Relaxed structures from a DFT study of AlH3(N(CH3)3) adsorbed on Al/Ir-terminated IrAl(110)

They can include metastable forms and reference structures, such as a clean host or a free molecule. Learned potentials proposed many of the starting structures, and made any amorphous part.

A slab (Al33C3H12Ir32N), relaxed in rev-vdW-DF2 with the first 32 atoms held:
81
Lattice="10.4141 0 0 -3.4714 9.8185 0 0 0 25" pbc="T T F"
Ir 0.868 1.227 6
Al 3.471 1.227 6
Ir 6.075 1.227 6
Al 8.678 1.227 6
Al 0 3.682 6
Ir 2.603 3.682 6
Al 5.207 3.682 6
Ir 7.81 3.682 6
Ir -0.868 6.136 6
Al 1.736 6.136 6
Ir 4.339 6.136 6
Al 6.943 6.136 6
Al -1.736 8.591 6
Ir 0.868 8.591 6
Al 3.471 8.591 6
Ir 6.075 8.591 6
Al 0 0 8.126
Ir 2.603 0 8.126
Al 5.207 0 8.126
Ir 7.81 0 8.126
Ir -0.868 2.455 8.126
Al 1.736 2.455 8.126
Ir 4.339 2.455 8.126
Al 6.943 2.455 8.126
Al -1.736 4.909 8.126
Ir 0.868 4.909 8.126
Al 3.471 4.909 8.126
Ir 6.075 4.909 8.126
Ir -2.603 7.364 8.126
Al 0 7.364 8.126
Ir 2.603 7.364 8.126
Al 5.207 7.364 8.126
Ir 0.912 1.2 10.227
Ir 6.075 1.228 10.197
Ir 2.608 3.678 10.197
Ir 7.81 3.681 10.197
Ir 4.344 6.134 10.197
Ir -0.912 6.164 10.226
Ir 0.827 8.624 10.226
Ir 6.115 8.559 10.227
Al 3.488 1.248 10.29
Al 8.681 1.225 10.273
Al 0.002 3.682 10.262
Al 5.209 3.681 10.262
Al 1.737 6.136 10.274
Al 6.929 6.114 10.29
Al -1.737 8.592 10.296
Al 3.472 8.589 10.262
Ir -0.851 2.464 12.272
Ir 4.372 2.491 12.288
Ir 0.866 4.892 12.277
Ir 6.052 4.866 12.288
Ir 2.619 7.371 12.277
Ir 4.336 9.8 12.272
Al 10.356 0.041 12.415
Al 0.06 7.321 12.395
Ir 2.65 0.006 12.483
Al 5.251 0.015 12.482
Al 6.971 2.434 12.549
Al 1.744 2.484 12.486
Al 3.455 4.92 12.55
Al 8.679 4.863 12.482
Al 5.183 7.346 12.487
Ir 7.82 7.318 12.483
H 2.708 0.493 14.055
H 7.381 7.101 14.054
Al -1.805 8.64 14.478
H -0.112 5.963 15.014
H 1.284 7.924 15.008
H -2.837 9.368 15.46
C -0.604 6.307 15.935
C 0.8 8.28 15.93
H 0.816 9.378 15.941
H -1.636 5.932 15.951
N -0.608 7.796 15.985
H -0.054 5.911 16.806
H 1.356 7.893 16.8
C -1.198 8.22 17.285
H -1.202 9.314 17.349
H -2.233 7.864 17.354
H -0.6 7.798 18.109

A slab (Al33C3H12Ir32N), relaxed in rev-vdW-DF2 with the first 32 atoms held:
81
Lattice="10.4141 0 0 -3.4714 9.8185 0 0 0 25" pbc="T T F"
Ir 0.868 1.227 6
Al 3.471 1.227 6
Ir 6.075 1.227 6
Al 8.678 1.227 6
Al 0 3.682 6
Ir 2.603 3.682 6
Al 5.207 3.682 6
Ir 7.81 3.682 6
Ir -0.868 6.136 6
Al 1.736 6.136 6
Ir 4.339 6.136 6
Al 6.943 6.136 6
Al -1.736 8.591 6
Ir 0.868 8.591 6
Al 3.471 8.591 6
Ir 6.075 8.591 6
Al 0 0 8.126
Ir 2.603 0 8.126
Al 5.207 0 8.126
Ir 7.81 0 8.126
Ir -0.868 2.455 8.126
Al 1.736 2.455 8.126
Ir 4.339 2.455 8.126
Al 6.943 2.455 8.126
Al -1.736 4.909 8.126
Ir 0.868 4.909 8.126
Al 3.471 4.909 8.126
Ir 6.075 4.909 8.126
Ir -2.603 7.364 8.126
Al 0 7.364 8.126
Ir 2.603 7.364 8.126
Al 5.207 7.364 8.126
Ir 0.873 1.224 10.196
Ir 6.029 1.254 10.227
Ir 2.645 3.648 10.228
Ir 7.77 3.716 10.227
Ir -0.868 6.137 10.198
Ir 4.385 6.108 10.228
Ir 0.867 8.592 10.198
Ir 6.079 8.588 10.196
Al 3.457 1.203 10.292
Al 8.679 1.227 10.274
Al 0.001 3.681 10.259
Al 5.206 3.682 10.296
Al 1.737 6.136 10.274
Al 6.96 6.158 10.292
Al -1.734 8.59 10.261
Al 3.473 8.59 10.259
Ir -0.85 2.468 12.272
Ir 0.861 4.887 12.272
Ir -2.57 7.401 12.288
Ir 2.622 7.378 12.272
Ir -0.892 9.774 12.288
Ir 4.333 9.797 12.272
Al 7.003 2.412 12.392
Al 3.407 4.955 12.406
Al 10.396 0.013 12.545
Al 1.712 2.434 12.487
Ir 4.349 2.408 12.487
Al -1.694 4.923 12.497
Ir 6.121 4.915 12.487
Al 0.03 7.343 12.548
Al 5.218 7.393 12.487
Al 1.736 9.774 12.497
H 3.927 2.174 14.06
H 6.204 5.389 14.061
Al 5.087 3.766 14.466
H 7.077 1.268 15.109
H 8.105 2.723 15.111
H 4.053 4.497 15.451
C 7.383 2.142 15.701
N 6.2 2.977 16.029
H 4.936 1.288 16.242
H 7.37 4.731 16.248
H 7.866 1.798 16.632
C 5.247 2.162 16.83
C 6.649 4.146 16.834
H 4.365 2.768 17.074
H 5.783 4.773 17.078
H 5.736 1.822 17.757
H 7.132 3.794 17.76

A slab (Al33C3H12Ir32N), relaxed in rev-vdW-DF2 with the first 32 atoms held:
81
Lattice="10.4141 0 0 -3.4714 9.8185 0 0 0 25" pbc="T T F"
Ir 0.868 1.227 6
Al 3.471 1.227 6
Ir 6.075 1.227 6
Al 8.678 1.227 6
Al 0 3.682 6
Ir 2.603 3.682 6
Al 5.207 3.682 6
Ir 7.81 3.682 6
Ir -0.868 6.136 6
Al 1.736 6.136 6
Ir 4.339 6.136 6
Al 6.943 6.136 6
Al -1.736 8.591 6
Ir 0.868 8.591 6
Al 3.471 8.591 6
Ir 6.075 8.591 6
Al 0 0 8.126
Ir 2.603 0 8.126
Al 5.207 0 8.126
Ir 7.81 0 8.126
Ir -0.868 2.455 8.126
Al 1.736 2.455 8.126
Ir 4.339 2.455 8.126
Al 6.943 2.455 8.126
Al -1.736 4.909 8.126
Ir 0.868 4.909 8.126
Al 3.471 4.909 8.126
Ir 6.075 4.909 8.126
Ir -2.603 7.364 8.126
Al 0 7.364 8.126
Ir 2.603 7.364 8.126
Al 5.207 7.364 8.126
Ir 6.117 1.193 10.229
Ir 0.827 1.261 10.227
Ir 2.603 3.682 10.198
Ir 7.855 3.654 10.228
Ir -0.863 6.133 10.196
Ir 4.339 6.137 10.198
Ir 0.873 8.588 10.196
Ir 6.03 8.618 10.226
Al 3.472 1.226 10.259
Al 8.678 1.228 10.296
Al 0.018 3.703 10.291
Al 5.208 3.681 10.274
Al 1.738 6.135 10.261
Al 6.944 6.136 10.259
Al -1.735 8.591 10.274
Al 3.457 8.567 10.292
Ir 2.622 0.013 12.273
Ir 4.331 2.433 12.271
Ir 0.901 4.946 12.288
Ir 6.093 4.923 12.271
Ir 2.579 7.32 12.289
Ir 7.803 7.343 12.272
Al 6.877 2.499 12.405
Al -3.41 9.776 12.392
Ir -0.819 2.46 12.486
Al 1.778 2.468 12.498
Al -1.725 4.938 12.485
Al 3.501 4.888 12.547
Al 5.207 7.32 12.494
Al -0.019 7.377 12.545
Al 1.712 9.798 12.49
Ir 4.346 9.775 12.488
H -0.761 2.956 14.053
H 3.969 9.514 14.069
Al 8.556 1.318 14.465
H 1.149 0.228 15.095
H 7.032 8.615 15.132
H 7.525 2.054 15.449
C -3.05 9.492 15.704
N 9.675 0.542 16.031
H 0.473 2.274 16.19
H 4.908 8.704 16.303
H -2.562 9.157 16.636
C -0.253 1.719 16.8
C 5.248 9.584 16.866
H 9.312 2.372 17.04
H 7.856 0.396 17.111
H 0.233 1.381 17.729
H 5.747 9.254 17.792

A slab (Al33C3H12Ir32N), relaxed in rev-vdW-DF2 with the first 32 atoms held:
81
Lattice="10.4141 0 0 -3.4714 9.8185 0 0 0 25" pbc="T T F"
Ir 0.868 1.227 6
Al 3.471 1.227 6
Ir 6.075 1.227 6
Al 8.678 1.227 6
Al 0 3.682 6
Ir 2.603 3.682 6
Al 5.207 3.682 6
Ir 7.81 3.682 6
Ir -0.868 6.136 6
Al 1.736 6.136 6
Ir 4.339 6.136 6
Al 6.943 6.136 6
Al -1.736 8.591 6
Ir 0.868 8.591 6
Al 3.471 8.591 6
Ir 6.075 8.591 6
Al 0 0 8.126
Ir 2.603 0 8.126
Al 5.207 0 8.126
Ir 7.81 0 8.126
Ir -0.868 2.455 8.126
Al 1.736 2.455 8.126
Ir 4.339 2.455 8.126
Al 6.943 2.455 8.126
Al -1.736 4.909 8.126
Ir 0.868 4.909 8.126
Al 3.471 4.909 8.126
Ir 6.075 4.909 8.126
Ir -2.603 7.364 8.126
Al 0 7.364 8.126
Ir 2.603 7.364 8.126
Al 5.207 7.364 8.126
Ir 0.872 1.224 10.196
Ir 6.074 1.228 10.198
Ir 2.608 3.679 10.196
Ir 7.765 3.709 10.227
Ir 4.381 6.103 10.228
Ir -0.909 6.17 10.227
Ir 0.867 8.591 10.198
Ir 6.12 8.563 10.228
Al 3.473 1.226 10.261
Al 8.68 1.226 10.259
Al 0.001 3.682 10.274
Al 5.193 3.658 10.292
Al 1.737 6.136 10.259
Al 6.942 6.137 10.296
Al -1.718 8.612 10.292
Al 3.473 8.59 10.274
Ir 2.637 0.037 12.288
Ir 7.829 0.014 12.272
Ir 4.315 2.411 12.288
Ir 9.54 2.433 12.272
Ir 0.886 4.923 12.272
Ir 2.596 7.342 12.272
Al -1.675 4.866 12.392
Al 5.142 7.409 12.406
Al 0.011 0.029 12.487
Al 6.943 2.41 12.496
Al 1.717 2.468 12.545
Al 3.448 4.889 12.488
Ir 6.084 4.864 12.487
Ir -2.557 7.37 12.486
Al 0.042 7.378 12.497
Al 1.766 9.797 12.547
H 5.672 4.624 14.062
H -2.475 7.846 14.06
Al 6.823 6.223 14.466
H 8.813 3.725 15.113
H -0.572 5.18 15.109
H 5.789 6.954 15.451
C -1.294 4.601 15.702
N 7.938 5.438 16.029
H -1.303 7.192 16.24
H 6.674 3.75 16.25
H -0.809 4.26 16.633
C 6.987 4.626 16.835
C -2.024 6.609 16.829
H 6.106 5.234 17.079
H 7.525 7.238 17.073
H 7.479 4.288 17.762
H -1.54 6.261 17.756
